Relaxed structures from a DFT study of O on N's site in InAl7N8 (Cm)

They can include metastable forms and reference structures, such as a clean host or a free molecule. Learned potentials proposed many of the starting structures, and made any amorphous part.

A periodic cell (Al28In4N31O, charge +1), relaxed in r2SCAN:
64
Lattice="-5.0701 6.3149 5.4776 5.0701 6.3149 -5.4776 -5.1002 6.3149 -5.4806" pbc="T T T"
Al -0.036 11.039 -8.203
N -0.745 9.477 -7.451
Al -2.631 9.469 -7.304
Al -2.512 12.628 -7.296
N -0.596 12.629 -7.291
Al -2.631 15.787 -7.304
N -2.932 6.312 -5.474
Al -0.165 6.313 -5.453
O 1.914 6.312 -5.455
In -0.015 9.493 -5.498
N 2.099 9.458 -5.476
N -2.986 12.629 -5.471
Al -5.122 9.471 -5.446
N -3.17 9.472 -5.449
Al -0.039 12.628 -5.437
Al -5.123 15.784 -5.447
N -3.172 15.785 -5.449
N -0.652 7.794 -4.472
Al -2.543 7.902 -4.519
Al 2.552 7.947 -4.487
N -5.76 7.986 -4.478
N -5.762 10.935 -4.471
Al -2.557 11.054 -4.524
N -0.679 11.164 -4.457
Al -2.556 14.204 -4.524
N -5.762 14.321 -4.471
N -5.76 17.269 -4.478
N -3.191 4.714 -2.718
Al -0.023 4.753 -2.719
N 1.894 4.764 -2.723
Al -5.105 7.903 -2.725
N -3.19 7.912 -2.718
Al -0.024 7.873 -2.719
N 1.893 7.863 -2.722
Al -5.112 11.022 -2.731
N -3.196 11.033 -2.699
Al -0.024 11.065 -2.72
Al -5.112 14.234 -2.732
N -3.195 14.223 -2.699
N -0.726 6.313 -1.969
N -5.815 9.465 -1.973
Al -2.602 12.629 -1.881
N -0.732 12.628 -1.939
Al -2.499 3.161 -1.829
N -0.581 3.158 -1.815
Al -2.613 6.313 -1.83
Al -2.5 9.465 -1.83
N -0.582 9.468 -1.816
Al -7.59 12.628 -1.845
N -5.654 12.628 -1.822
N -3.157 6.313 0.024
In 0.002 6.314 -0.011
In -5.084 9.449 -0.02
N -2.971 9.483 0
In -10.111 12.628 -0.011
Al -2.54 4.737 0.952
N -5.749 7.776 1.021
Al -2.539 7.891 0.952
Al -7.612 11.038 0.96
Al -2.519 10.997 0.987
N -5.722 11.148 1.007
N -3.178 4.752 2.764
Al -5.094 7.877 2.759
N -3.178 7.874 2.764

A periodic cell (Al28In4N31O, charge -1), relaxed in r2SCAN:
64
Lattice="-5.0701 6.3149 5.4776 5.0701 6.3149 -5.4776 -5.1002 6.3149 -5.4806" pbc="T T T"
Al 0.046 10.975 -8.121
N -0.715 9.425 -7.376
Al -2.499 12.597 -7.353
Al -2.608 9.434 -7.259
N -0.57 12.599 -7.288
Al -2.614 15.756 -7.335
O 1.438 6.861 -5.843
N -3.041 6.301 -5.463
Al -0.258 6.383 -5.503
In -5.046 12.597 -5.489
N -2.937 12.612 -5.492
N -3.116 15.752 -5.487
In 0.059 9.416 -5.432
N 2.162 9.442 -5.448
Al -5.121 9.47 -5.444
N -3.18 9.47 -5.427
Al -0.022 12.613 -5.433
Al -5.045 15.7 -5.441
Al 2.565 7.705 -4.559
Al -2.501 14.198 -4.564
Al -2.636 7.891 -4.492
N -5.744 10.935 -4.47
Al -2.534 11.039 -4.521
N -0.659 11.138 -4.46
N -5.743 14.261 -4.474
N -0.777 7.803 -4.42
N -5.7 8.035 -4.447
N -5.534 17.076 -4.37
N -3.172 14.25 -2.797
N -3.129 4.709 -2.672
Al -0.002 4.743 -2.734
N 1.905 4.685 -2.656
N 1.878 7.85 -2.733
Al -5.094 7.899 -2.706
N -3.188 7.914 -2.656
Al -0.034 7.862 -2.722
Al -5.126 11.021 -2.726
N -3.199 11.044 -2.692
Al -0.03 11.056 -2.711
Al -5.1 14.202 -2.725
N -0.741 12.632 -1.969
N -0.7 6.298 -1.949
N -5.795 9.459 -1.945
N -5.774 12.6 -1.877
Al -2.649 12.675 -1.852
Al -2.481 3.135 -1.812
N -0.569 3.146 -1.822
Al -2.583 6.31 -1.798
Al -2.489 9.487 -1.78
N -0.572 9.459 -1.797
Al -7.664 12.603 -1.83
N -3.142 6.301 0.046
In -5.025 9.508 0.006
N -2.915 9.498 0.058
In -0.151 12.551 0.065
Al -2.519 4.708 0.958
N -5.697 7.791 0.999
Al -2.518 7.882 0.971
Al -7.653 11.034 0.957
N -5.75 11.187 1.001
Al -2.312 11.054 1.07
N -3.193 4.723 2.758
Al -5.084 7.872 2.757
N -3.179 7.864 2.775

A periodic cell (Al28In4N31O, atomic moments summing to 0.6 μB), relaxed in r2SCAN:
64
Lattice="-5.0701 6.3149 5.4776 5.0701 6.3149 -5.4776 -5.1002 6.3149 -5.4806" pbc="T T T"
Al -0.035 11.033 -8.204
N -0.75 9.474 -7.455
Al -2.633 9.466 -7.313
Al -2.512 12.626 -7.312
N -0.594 12.627 -7.299
Al -2.633 15.787 -7.312
Al -0.16 6.312 -5.462
O 1.914 6.311 -5.46
N -3.173 9.47 -5.461
In 0 9.475 -5.501
N 2.122 9.463 -5.486
N -2.971 12.626 -5.485
N -3.173 15.784 -5.461
Al -0.038 12.626 -5.447
N -0.671 7.786 -4.469
Al -2.556 7.898 -4.527
Al 2.557 7.939 -4.5
N -5.751 7.994 -4.476
N -5.757 10.934 -4.474
Al -2.55 11.048 -4.54
N -0.675 11.158 -4.471
Al -2.551 14.205 -4.54
N -5.757 14.318 -4.475
N -5.751 17.258 -4.476
N -3.191 4.712 -2.722
Al -0.026 4.752 -2.727
N 1.891 4.758 -2.729
Al -5.105 7.905 -2.726
N -3.19 7.911 -2.722
Al -0.026 7.872 -2.727
N 1.891 7.866 -2.728
Al -5.112 11.022 -2.733
N -3.193 11.03 -2.719
Al -0.023 11.062 -2.733
Al -5.112 14.231 -2.734
N -3.193 14.223 -2.72
N -0.725 6.312 -1.971
N -5.82 9.464 -1.976
N -0.731 12.626 -1.962
Al -7.599 12.626 -1.853
Al -2.603 12.627 -1.891
Al -2.498 3.156 -1.839
N -0.579 3.155 -1.824
Al -2.611 6.312 -1.836
Al -2.498 9.467 -1.839
N -0.579 9.468 -1.824
N -5.667 12.627 -1.832
Al -0.024 3.156 0.026
N -3.155 6.311 0.015
In 0.013 6.311 -0.015
In -5.07 9.463 -0.022
N -2.948 9.476 -0.008
Al -0.024 9.466 0.026
In -10.131 12.627 -0.021
N -8.013 12.626 -0.008
Al -2.534 4.737 0.944
Al -2.535 7.886 0.944
N -5.745 7.779 1.007
Al -7.625 11.039 0.951
Al -2.514 11.001 0.976
N -5.741 11.152 1.008
Al -5.093 7.876 2.745
N -3.179 4.751 2.752
N -3.179 7.872 2.752

A periodic cell (Al28In4N31O, charge +1), relaxed in r2SCAN:
64
Lattice="-5.0701 6.3149 5.4776 5.0701 6.3149 -5.4776 -5.1002 6.3149 -5.4806" pbc="T T T"
Al -0.02 10.982 -8.242
N -0.745 9.482 -7.442
Al -2.636 9.464 -7.311
Al -2.595 12.63 -7.321
O -0.621 12.629 -7.308
Al -2.636 15.796 -7.311
N 1.909 6.315 -5.464
N -3.177 9.467 -5.459
In 0.004 9.456 -5.491
N 2.113 9.469 -5.483
In -5.08 12.629 -5.482
N -2.953 12.63 -5.494
N -3.177 15.793 -5.459
Al -0.044 6.315 -5.448
N -0.678 7.781 -4.465
Al -2.554 7.888 -4.537
Al 2.53 7.888 -4.542
N -5.761 7.983 -4.475
N -5.759 10.936 -4.477
Al -2.556 11.042 -4.535
N -0.676 11.152 -4.492
Al -2.556 14.217 -4.535
N -5.759 14.323 -4.477
N -5.761 17.276 -4.475
Al -5.09 7.962 -2.764
N -3.205 4.735 -2.714
Al -0.019 4.751 -2.729
N 1.908 4.755 -2.723
N -3.205 7.895 -2.714
Al -0.019 7.879 -2.729
N 1.908 7.874 -2.723
Al -5.112 11.036 -2.732
N -3.197 11.029 -2.729
Al -0.025 11.067 -2.738
Al -5.112 14.223 -2.733
N -3.197 14.231 -2.729
N -0.704 6.315 -1.961
N -5.815 9.462 -1.964
N -0.733 12.63 -1.988
Al -2.506 3.154 -1.836
N -0.585 3.156 -1.828
Al -2.582 6.315 -1.833
Al -2.506 9.476 -1.836
N -0.585 9.473 -1.828
Al -7.592 12.63 -1.843
N -5.672 12.63 -1.824
Al -2.62 12.63 -1.842
Al -0.029 3.153 0.025
N -3.169 6.315 0.003
In -5.066 9.488 -0.013
N -2.957 9.476 -0.005
Al -0.029 9.477 0.025
N -8.046 12.63 -0.009
Al -5.085 6.315 0.094
Al -2.537 4.728 0.946
Al -2.537 7.902 0.946
Al -7.625 11.057 0.941
Al -2.54 11.056 0.935
N -5.746 7.791 0.986
N -5.748 11.164 1.012
Al -5.095 7.877 2.74
N -3.179 4.754 2.75
N -3.179 7.875 2.75
In -5.052 6.315 5.431

A periodic cell (Al28In4N31O, charge -1), relaxed in r2SCAN:
64
Lattice="-5.0701 6.3149 5.4776 5.0701 6.3149 -5.4776 -5.1002 6.3149 -5.4806" pbc="T T T"
In -0.037 12.63 -10.915
Al -0.059 11.074 -8.204
O -1.056 12.625 -8.109
N -0.751 9.491 -7.449
Al -2.678 12.629 -7.416
Al -2.634 9.486 -7.304
Al -2.634 15.773 -7.304
N -2.987 6.315 -5.472
Al -5.093 9.495 -5.457
N -3.15 9.493 -5.459
In 0.001 9.536 -5.495
N 2.113 9.487 -5.462
N -2.958 12.63 -5.539
Al -5.093 15.764 -5.46
N -3.151 15.767 -5.459
Al -0.031 6.314 -5.449
N 1.926 6.315 -5.443
N -0.674 7.802 -4.51
Al -2.551 7.898 -4.539
Al 2.557 7.902 -4.519
N -5.731 8.063 -4.508
N -5.699 10.94 -4.455
Al -2.523 11.071 -4.534
Al -2.524 14.189 -4.533
N -5.699 14.32 -4.456
N -5.732 17.195 -4.513
N -0.657 11.18 -4.41
Al -0.081 4.742 -2.751
Al -0.081 7.887 -2.752
N -3.193 4.71 -2.735
N 1.813 4.71 -2.742
Al -5.128 7.864 -2.717
N -3.191 7.921 -2.737
N 1.814 7.918 -2.741
Al -5.087 11.022 -2.713
N -3.176 11.04 -2.712
Al -0.012 11.068 -2.688
Al -5.087 14.237 -2.713
N -3.177 14.22 -2.711
N -0.773 6.314 -1.983
N -5.822 9.454 -1.972
N -0.707 12.63 -1.924
Al -2.509 3.163 -1.82
N -0.596 3.167 -1.809
Al -2.72 6.316 -1.764
Al -2.508 9.467 -1.822
N -0.595 9.463 -1.812
Al -7.583 12.629 -1.817
N -5.659 12.63 -1.822
Al -2.593 12.63 -1.815
In -0.013 6.314 -0.029
In -5.07 9.408 -0.018
N -2.957 9.457 0.015
Al -4.938 6.32 0.075
N -2.974 6.315 0.167
Al -7.621 11.046 0.938
Al -2.472 4.718 1.006
Al -2.472 7.912 1.005
Al -2.515 11.042 0.958
N -5.745 11.142 0.968
N -5.729 7.768 1.073
N -3.164 4.746 2.796
Al -5.082 7.877 2.793
N -3.164 7.883 2.796

A periodic cell (Al28In4N31O, charge +1), relaxed in r2SCAN:
64
Lattice="-5.0701 6.3149 5.4776 5.0701 6.3149 -5.4776 -5.1002 6.3149 -5.4806" pbc="T T T"
Al -0.029 11.03 -8.199
N -0.736 9.475 -7.436
Al -2.625 9.467 -7.309
Al -2.524 12.619 -7.302
N -0.601 12.636 -7.314
Al -2.631 15.795 -7.305
N -2.98 6.328 -5.464
In 0.012 9.48 -5.49
N 2.14 9.461 -5.464
In -5.092 12.632 -5.486
N -2.98 12.627 -5.474
N -3.17 15.793 -5.455
Al -0.029 6.314 -5.441
N 1.941 6.32 -5.446
N -3.187 9.457 -5.445
Al -0.036 12.634 -5.444
Al -5.122 15.782 -5.443
N -0.651 7.787 -4.468
Al -2.524 7.896 -4.522
Al 2.476 7.891 -4.517
O -5.772 8.013 -4.46
N -5.753 10.925 -4.465
Al -2.553 11.053 -4.523
N -0.672 11.163 -4.474
Al -2.553 14.208 -4.527
N -5.759 14.32 -4.465
N -5.759 17.27 -4.463
N -3.186 4.714 -2.711
N 1.893 4.749 -2.712
Al -0.02 4.755 -2.726
Al -5.095 7.91 -2.686
N -3.203 7.91 -2.732
Al -0.015 7.876 -2.719
N 1.913 7.874 -2.716
Al -5.099 11.038 -2.723
N -3.187 11.036 -2.714
Al -0.021 11.068 -2.732
Al -5.106 14.227 -2.723
N -3.191 14.227 -2.716
N -0.721 6.316 -1.964
N -5.811 9.466 -1.989
N -0.723 12.644 -1.962
N -0.581 3.148 -1.808
Al -2.503 3.151 -1.833
Al -2.608 6.31 -1.829
Al -2.502 9.476 -1.831
N -0.58 9.474 -1.817
Al -7.581 12.636 -1.833
N -5.662 12.627 -1.811
Al -2.614 12.634 -1.834
Al -0.01 3.196 0.01
N -3.154 6.311 0.023
In -5.077 9.474 -0.02
N -2.963 9.472 0
In 0.034 12.579 -0.044
Al -2.534 4.741 0.96
N -5.743 7.787 1.004
Al -2.537 7.894 0.951
Al -7.616 11.048 0.96
Al -2.541 11.042 0.959
N -5.739 11.16 1.006
Al -5.082 7.881 2.741
N -3.176 4.76 2.767
N -3.172 7.875 2.762

A periodic cell (Al28In4N31O, charge -1), relaxed in r2SCAN:
64
Lattice="-5.0701 6.3149 5.4776 5.0701 6.3149 -5.4776 -5.1002 6.3149 -5.4806" pbc="T T T"
Al -0.031 11.061 -8.259
N -0.729 9.482 -7.504
Al -2.614 9.472 -7.336
Al -2.54 12.626 -7.304
N -0.613 12.635 -7.302
Al -2.621 15.776 -7.308
N 1.863 6.329 -5.457
In -4.96 6.519 -5.482
N -3.107 9.517 -5.479
In -0.089 9.473 -5.521
N 2.024 9.475 -5.512
N -2.979 12.629 -5.474
N -3.163 15.762 -5.457
Al -5.089 9.313 -5.446
Al -0.025 12.626 -5.444
Al -2.647 7.84 -4.589
N -0.709 7.789 -4.467
Al 2.321 7.915 -4.5
N -5.732 10.874 -4.508
Al -2.533 11.062 -4.529
N -0.657 11.167 -4.474
Al -2.534 14.198 -4.532
N -5.737 14.329 -4.505
N -5.723 17.345 -4.536
O -6.144 8.263 -4.197
Al -5.091 11.016 -2.756
Al -5.08 14.23 -2.765
N -3.189 4.714 -2.739
Al -0.009 4.735 -2.709
N 1.91 4.756 -2.73
Al -5.135 7.915 -2.721
N -3.209 7.918 -2.715
Al -0.077 7.867 -2.718
N 1.818 7.862 -2.668
N -3.183 11.028 -2.726
Al -0.013 11.057 -2.729
N -3.173 14.222 -2.731
N -0.738 6.294 -1.96
N -0.731 12.583 -1.965
N -5.791 9.487 -1.921
Al -7.544 12.593 -1.887
N -5.628 12.629 -1.896
N -0.599 3.148 -1.816
Al -2.516 3.154 -1.838
Al -2.62 6.307 -1.848
Al -2.5 9.477 -1.84
N -0.591 9.47 -1.829
Al -2.606 12.624 -1.817
N -7.801 12.51 -0.075
N -3.143 6.311 0.012
In 0.008 6.284 -0.008
In -5.034 9.454 0.015
N -2.93 9.483 0.001
Al -0.017 9.51 0.013
Al -5.225 12.61 0.015
Al -2.524 4.698 0.92
Al -2.514 7.896 0.938
Al -7.574 11.001 0.937
Al -2.512 11.09 0.923
N -5.723 7.769 1.021
N -5.698 11.114 1.039
N -3.161 4.723 2.722
N -3.158 7.861 2.744
Al -5.088 7.844 2.793

A periodic cell (Al28In4N31O, atomic moments summing to 0.6 μB), relaxed in r2SCAN:
64
Lattice="-5.0701 6.3149 5.4776 5.0701 6.3149 -5.4776 -5.1002 6.3149 -5.4806" pbc="T T T"
Al -0.035 11.046 -8.239
N -0.738 9.479 -7.477
Al -2.626 9.465 -7.327
Al -2.534 12.62 -7.302
N -0.61 12.631 -7.304
Al -2.632 15.788 -7.302
Al -0.07 6.305 -5.459
N 1.905 6.326 -5.456
In -5.02 6.423 -5.528
N -3.156 9.48 -5.462
In -0.035 9.473 -5.517
N 2.084 9.465 -5.488
N -2.985 12.625 -5.475
N -3.171 15.773 -5.456
Al -0.035 12.628 -5.442
Al -2.569 7.864 -4.565
N -0.676 7.785 -4.477
Al 2.404 7.903 -4.507
N -5.746 10.892 -4.495
Al -2.546 11.053 -4.528
N -0.667 11.155 -4.484
Al -2.545 14.2 -4.529
N -5.75 14.325 -4.493
N -5.734 17.322 -4.516
O -5.956 8.137 -4.299
Al -5.101 14.227 -2.751
N -3.192 4.714 -2.73
Al -0.015 4.75 -2.727
N 1.902 4.753 -2.729
Al -5.12 7.918 -2.669
N -3.215 7.907 -2.741
Al -0.045 7.872 -2.726
N 1.868 7.869 -2.695
Al -5.103 11.024 -2.744
N -3.195 11.024 -2.725
Al -0.021 11.053 -2.74
N -3.19 14.224 -2.725
N -0.731 6.307 -1.967
N -0.743 12.594 -1.99
N -5.81 9.483 -1.942
Al -7.57 12.614 -1.862
N -5.65 12.626 -1.853
Al -2.514 3.154 -1.842
N -0.599 3.159 -1.826
Al -2.617 6.307 -1.845
Al -2.506 9.47 -1.844
N -0.59 9.466 -1.83
Al -2.616 12.623 -1.837
Al -0.007 3.094 0.006
N -3.152 6.309 0.011
In 0.003 6.299 -0.01
In -5.058 9.464 0.005
N -2.948 9.477 -0.007
Al -0.024 9.493 0.02
N -7.937 12.568 -0.031
Al -2.531 4.722 0.936
Al -2.528 7.894 0.938
Al -7.596 11.02 0.944
Al -2.518 11.066 0.933
N -5.734 7.778 1.016
N -5.718 11.145 1.012
N -3.171 4.74 2.74
N -3.166 7.866 2.744
Al -5.088 7.857 2.777

A periodic cell (Al28In4N31O, charge -1), relaxed in r2SCAN:
64
Lattice="-5.0701 6.3149 5.4776 5.0701 6.3149 -5.4776 -5.1002 6.3149 -5.4806" pbc="T T T"
O -1.351 13.528 -9.204
Al -0.01 11.039 -8.227
N -0.693 9.456 -7.485
Al -2.573 9.508 -7.361
Al -2.432 12.691 -7.401
Al -2.658 15.783 -7.292
N -0.494 12.533 -7.129
Al -4.97 9.423 -5.569
N -3.036 9.545 -5.512
In -0.022 9.488 -5.506
In -5.057 12.597 -5.514
N -2.946 12.645 -5.51
Al -5.111 15.825 -5.452
In -5.105 6.678 -5.431
N 2.132 9.398 -5.446
N -3.158 15.788 -5.445
Al -2.59 7.903 -4.567
N -0.687 7.791 -4.479
N -5.709 10.837 -4.519
Al -2.499 11.089 -4.546
Al -2.529 14.206 -4.544
N -5.726 14.312 -4.501
N -5.679 17.338 -4.529
Al 2.266 7.806 -4.428
N -0.629 11.144 -4.41
Al 0 4.789 -2.771
N 1.93 4.788 -2.76
Al -5.1 10.988 -2.762
Al -5.08 14.207 -2.76
N -3.174 4.695 -2.708
N -3.216 7.899 -2.721
Al -0.133 7.9 -2.69
N -3.193 11.032 -2.742
Al -0.019 11.072 -2.666
N -3.17 14.219 -2.731
Al -5.14 7.803 -2.635
N 1.703 7.931 -2.604
N -0.76 6.302 -1.964
N -5.818 9.426 -1.983
N -0.562 3.201 -1.893
N -5.677 12.605 -1.881
N -0.729 12.634 -1.943
Al -2.474 3.141 -1.826
Al -2.633 6.285 -1.814
Al -2.529 9.486 -1.83
N -0.638 9.496 -1.798
Al -7.594 12.626 -1.839
Al -2.613 12.626 -1.833
In -5.064 9.474 -0.007
N -2.952 9.48 0.009
N -8.001 12.61 -0.016
Al -5.183 12.616 -0.009
N -3.253 12.606 -0.024
Al -5.044 6.284 0.123
N -3.099 6.286 0.066
Al -2.503 7.895 0.949
Al -7.639 11.052 0.946
Al -2.471 11.106 0.917
Al -2.495 4.678 0.961
N -5.715 7.782 1.018
N -5.756 11.155 0.984
N -3.163 4.747 2.764
Al -5.08 7.881 2.764
N -3.156 7.889 2.755

A periodic cell (Al56In8N63O, charge +1), relaxed in r2SCAN:
128
Lattice="-10.1702 -6.3149 -0.003 10.1702 -6.3149 0.003 0.0301 -6.3149 10.9582" pbc="T T T"
N -2.94 -9.484 0.013
N 1.909 -9.488 0.033
Al -0.012 -9.431 0.01
N -8.061 -6.304 0.012
Al -5.095 -6.316 0.033
N -3.147 -6.318 0.028
In 0.011 -6.314 0.001
N 2.123 -6.319 0.009
Al 5.058 -6.318 0.036
N 7.035 -6.312 0.035
N -2.957 -3.159 0.009
Al -0.018 -3.164 0.037
N 1.934 -3.155 0.029
Al -2.604 -11.054 0.958
Al 2.571 -11.051 0.958
O -0.675 -10.927 1.026
N -0.655 -8.023 1.019
Al -7.613 -7.898 0.961
Al -2.535 -7.891 0.962
Al 2.553 -7.891 0.962
Al 7.628 -7.904 0.968
N -5.737 -7.779 1.01
N 4.431 -7.785 1.013
N -5.735 -4.851 1.013
N 4.442 -4.847 1.015
Al -2.53 -4.737 0.961
Al 2.556 -4.739 0.959
N -0.652 -4.623 1.017
N -0.66 -1.679 1.024
N 1.889 -11.036 2.747
N -3.158 -11.071 2.758
Al 0.002 -11.035 2.803
N -8.258 -7.914 2.763
Al -5.09 -7.874 2.756
N -3.173 -7.875 2.763
Al 0 -7.905 2.761
N 1.91 -7.912 2.765
Al 5.076 -7.879 2.759
N 6.993 -7.881 2.769
Al -5.087 -4.754 2.758
N -3.176 -4.755 2.764
Al 5.078 -4.755 2.761
Al 0 -4.72 2.759
N 1.916 -4.72 2.765
Al 0.003 -1.606 2.765
N -0.71 -9.479 3.504
N -5.795 -6.314 3.519
N 4.385 -6.316 3.526
N -0.705 -3.158 3.524
N -0.575 -12.625 3.646
Al -2.5 -12.642 3.659
Al 2.492 -12.636 3.655
Al -7.569 -9.477 3.655
N -5.646 -9.474 3.662
Al -2.602 -9.465 3.657
Al 2.595 -9.468 3.654
N 4.511 -9.475 3.664
Al 7.575 -9.478 3.659
Al -2.489 -6.312 3.655
N -0.567 -6.317 3.664
Al 2.495 -6.314 3.657
In -5.062 -12.633 5.48
N -2.948 -12.632 5.485
Al -0.007 -12.631 5.521
N 1.941 -12.63 5.502
In -10.143 -9.475 5.475
N -8.033 -9.473 5.483
Al -5.09 -9.473 5.517
N -3.136 -9.474 5.504
In 0.017 -9.47 5.477
N 2.127 -9.474 5.481
Al 5.076 -9.475 5.518
N 7.028 -9.474 5.508
In -5.064 -6.314 5.475
N -2.953 -6.315 5.484
Al -0.004 -6.314 5.515
N 1.946 -6.316 5.507
Al -2.522 -14.212 6.434
Al 2.567 -14.211 6.435
Al -7.6 -11.05 6.429
Al -2.522 -11.054 6.437
Al 2.562 -11.05 6.435
Al 7.648 -11.052 6.433
Al -2.525 -7.89 6.433
Al 2.564 -7.896 6.433
N -0.642 -14.099 6.494
N -0.643 -11.164 6.492
N -5.723 -10.939 6.495
N 4.439 -10.939 6.496
N -5.726 -8.007 6.493
N 4.442 -8.009 6.497
N -0.645 -7.778 6.494
N -0.643 -4.85 6.494
N -3.158 -14.23 8.245
Al 0.012 -14.187 8.233
N 1.924 -14.194 8.246
N -8.246 -11.071 8.24
Al 0.012 -11.071 8.236
N 1.926 -11.07 8.244
Al -5.073 -11.032 8.236
N -3.157 -11.034 8.246
Al 5.091 -11.034 8.235
N 7.009 -11.033 8.244
Al -5.078 -7.913 8.234
N -3.16 -7.912 8.245
Al 0.01 -7.881 8.23
N 1.923 -7.872 8.246
Al 5.095 -7.913 8.237
Al 0.016 -4.752 8.224
N -0.689 -12.633 9.006
N -5.779 -9.474 9.006
N 4.396 -9.473 9.007
N -0.698 -6.302 9.008
Al -2.481 -15.791 9.126
Al 2.507 -15.791 9.126
Al -7.552 -12.627 9.123
N -5.638 -12.63 9.146
Al -2.578 -12.631 9.131
Al 2.612 -12.631 9.133
N 4.536 -12.631 9.147
Al 7.578 -12.629 9.125
Al -2.473 -9.473 9.132
N -0.552 -9.47 9.146
Al 2.505 -9.473 9.132
N -0.556 -15.799 9.155
In 0.061 -6.377 10.918
In -5.044 -15.783 10.951
In -5.038 -9.474 10.953

A periodic cell (Al56In8N63O, charge -1), relaxed in r2SCAN:
128
Lattice="-10.1702 -6.3149 -0.003 10.1702 -6.3149 0.003 0.0301 -6.3149 10.9582" pbc="T T T"
In 0.109 -12.415 0.006
Al -0.012 -9.62 0.045
N 1.964 -9.44 0.02
Al -5.172 -6.33 0.029
N -3.174 -6.32 0.025
In -0.007 -6.339 0.004
N 2.109 -6.314 0.003
Al 5.041 -6.32 0.035
N 6.989 -6.293 0.035
In -5.094 -3.168 0.002
N 1.93 -3.181 0.016
N -2.969 -3.143 0.006
Al -0.025 -3.123 0.025
Al 2.468 -11.103 0.894
Al -7.597 -7.926 0.941
Al -2.537 -7.914 0.943
Al 7.661 -7.866 0.938
Al -2.544 -4.736 0.941
Al 2.532 -4.746 0.949
Al -2.709 -11.019 0.999
N -0.649 -8.048 0.996
Al 2.545 -7.892 0.95
N -5.715 -7.817 1.039
N 4.425 -7.779 1.015
N -5.774 -4.851 1.01
N 4.416 -4.853 1.021
N -0.661 -4.612 0.998
N -0.629 -1.608 0.953
O -1.025 -10.641 1.325
N -8.268 -7.912 2.749
Al 10.158 -7.882 2.711
Al -5.105 -4.76 2.736
Al -0.017 -4.708 2.741
N -3.257 -11.076 2.82
Al -0.037 -11.02 2.786
N 1.882 -11.032 2.757
Al -5.082 -7.888 2.765
N -3.167 -7.888 2.768
Al -0.02 -7.921 2.751
N 1.898 -7.914 2.76
Al 5.074 -7.877 2.75
N 6.992 -7.872 2.754
N -3.183 -4.757 2.755
Al 5.023 -4.756 2.783
N 1.901 -4.718 2.762
N -5.798 -6.32 3.515
N 4.349 -6.331 3.528
N -0.71 -3.136 3.497
Al 2.48 -12.63 3.635
N -0.7 -9.454 3.588
Al 2.586 -9.479 3.637
Al 7.571 -9.471 3.639
Al -2.492 -6.318 3.647
Al -2.515 -12.631 3.658
N -0.594 -12.622 3.659
Al -7.596 -9.465 3.651
N -5.681 -9.468 3.677
Al -2.593 -9.479 3.666
N 4.512 -9.477 3.654
N -0.573 -6.306 3.656
Al 2.465 -6.323 3.652
N -2.959 -12.635 5.491
Al -0.017 -12.634 5.51
N 1.936 -12.636 5.494
N -8.052 -9.477 5.481
Al -5.103 -9.473 5.517
N -3.152 -9.472 5.516
In 0.038 -9.47 5.514
N 2.146 -9.484 5.475
Al 5.075 -9.483 5.502
N 7.031 -9.48 5.497
In -5.065 -6.324 5.466
N -2.953 -6.319 5.481
Al -0.017 -6.316 5.519
N 1.936 -6.322 5.503
In 5.101 -6.315 5.474
In 0.005 -3.164 5.465
Al -2.522 -14.214 6.431
Al 2.548 -14.215 6.432
Al -7.62 -11.053 6.433
Al -2.525 -11.054 6.437
Al 2.562 -11.06 6.426
Al 7.654 -11.059 6.44
Al -2.523 -7.893 6.442
Al 2.567 -7.907 6.42
N -0.646 -14.1 6.488
N -0.648 -11.174 6.496
N -5.738 -10.94 6.486
N 4.441 -10.949 6.484
N -5.741 -8.006 6.492
N 4.445 -8.016 6.476
N -0.65 -7.78 6.498
N -0.639 -4.85 6.505
N -3.162 -14.236 8.23
Al -0.01 -14.205 8.242
N 1.911 -14.199 8.237
Al 5.085 -14.231 8.238
N -8.242 -11.081 8.237
Al -0.003 -11.084 8.24
N 1.915 -11.083 8.231
Al -5.07 -11.034 8.224
N -3.158 -11.031 8.241
Al 5.087 -11.045 8.227
N 6.997 -11.044 8.239
N -3.176 -7.912 8.246
Al 0.005 -7.88 8.242
N 1.922 -7.897 8.212
Al 5.101 -7.922 8.215
Al 10.173 -11.094 8.284
N -0.705 -12.639 9.004
N -5.776 -9.479 8.994
N 4.377 -9.48 8.973
N -0.71 -6.358 8.993
Al -2.491 -15.796 9.126
N -0.585 -15.79 9.138
Al 2.502 -15.794 9.134
Al -7.527 -12.663 9.094
N -5.604 -12.64 9.095
Al -2.598 -12.637 9.134
Al 2.592 -12.64 9.131
N 4.514 -12.634 9.141
Al 7.6 -12.633 9.143
Al -2.478 -9.469 9.133
N -0.557 -9.485 9.134
Al 2.49 -9.481 9.117
N -2.995 -15.786 10.938
N -7.838 -12.74 10.895
In 5.077 -9.476 10.93
